Relaxed structures: P-6m2 WC(10-11) on Cmmm BiTi8O7(010)

2 cells of WC(10-11) on 1 of BiTi8O7(010), with [1-210] along [001]; the film is strained by +3.7% and +2.9% in the plane and −1.6% along its normal. The learned potential PET-MAD placed the film on the substrate, for up to three pairs of terminations. DFT then relaxed up to 6 Å on each side of the interface, with the rest of the substrate held and the rest of the film rigid, and the same atoms of each slab alone.

The interface (2 Bi, 14 C, 14 O, 16 Ti and 14 W atoms), relaxed in r2SCAN+rVV10:
60
Lattice="3.0122 0 0 0 7.7975 0 0 0 43.2" pbc="T T F"
O 1.508 2.413 7.596
O 1.51 5.392 7.596
Ti 0.003 1.487 8.409
Ti 0.004 6.32 8.409
O 1.508 0.005 8.503
Ti 1.509 3.904 8.808
Ti 1.507 0.005 10.491
O 1.509 3.905 10.841
Ti 0.004 2.479 10.953
Ti 0.005 5.33 10.954
O 1.51 1.419 11.855
O 1.511 6.388 11.857
O 0 0 13.861
Ti 1.506 1.369 13.861
Bi 0 3.899 13.861
Ti 1.506 6.428 13.861
O 1.506 1.374 15.87
O 1.506 6.423 15.87
Ti 0 2.465 16.729
Ti 0 5.332 16.729
O 1.506 3.899 16.828
Ti 1.506 0 17.289
Ti 1.506 3.928 18.851
O 1.507 0.011 19.231
Ti 0 1.479 19.347
Ti 0 6.329 19.404
O 1.507 2.512 20.207
O 1.507 5.32 20.264
Bi 0.001 0.04 21.953
O 0.001 3.92 22.151
Ti 1.507 2.522 22.358
Ti 1.507 5.263 22.633
W 0.001 3.512 24.323
W 1.507 7.462 24.32
C 0.001 5.766 24.413
C 1.507 1.896 24.533
W 0.001 1.362 26.089
W 1.507 5.245 26.078
C 1.508 7.486 26.422
C 0.001 3.601 26.463
W 1.508 3.074 27.964
W 0.002 6.963 27.955
C 0.001 1.405 28.265
C 1.507 5.319 28.258
W 1.507 0.893 29.805
W 0.001 4.792 29.805
C 1.509 3.132 30.123
C 0.003 7.03 30.123
W 0.002 2.609 31.668
W 1.508 6.508 31.668
C 1.509 0.957 31.972
C 0.003 4.856 31.972
W 0.002 0.424 33.545
W 1.508 4.323 33.545
C 0.003 2.653 33.835
C 1.509 6.552 33.835
W 1.507 2.069 35.351
W 0.001 5.968 35.351
C 0.005 0.553 35.636
C 1.511 4.452 35.636

The strained slab of P-6m2 WC(10-11) alone (14 C and 14 W atoms), relaxed in r2SCAN+rVV10:
28
Lattice="3.0122 0 0 0 7.7975 0 0 0 25.6" pbc="T T F"
W 0.004 3.523 7.151
W 1.51 7.421 7.151
C 1.51 1.945 7.367
C 0.004 5.844 7.367
W 0.004 1.384 8.895
W 1.51 5.282 8.895
C 0.004 3.616 9.203
C 1.51 7.515 9.203
W 1.51 3.094 10.759
W 0.004 6.993 10.759
C 0.004 1.439 11.065
C 1.51 5.338 11.065
W 1.51 0.914 12.606
W 0.004 4.813 12.606
C 1.511 3.153 12.924
C 0.005 7.052 12.924
W 0.004 2.63 14.468
W 1.51 6.529 14.468
C 1.511 0.978 14.773
C 0.005 4.877 14.773
W 0.005 0.445 16.345
W 1.511 4.344 16.345
C 0.006 2.674 16.636
C 1.512 6.573 16.636
W 1.51 2.09 18.151
W 0.004 5.989 18.151
C 0.008 0.574 18.437
C 1.514 4.473 18.437
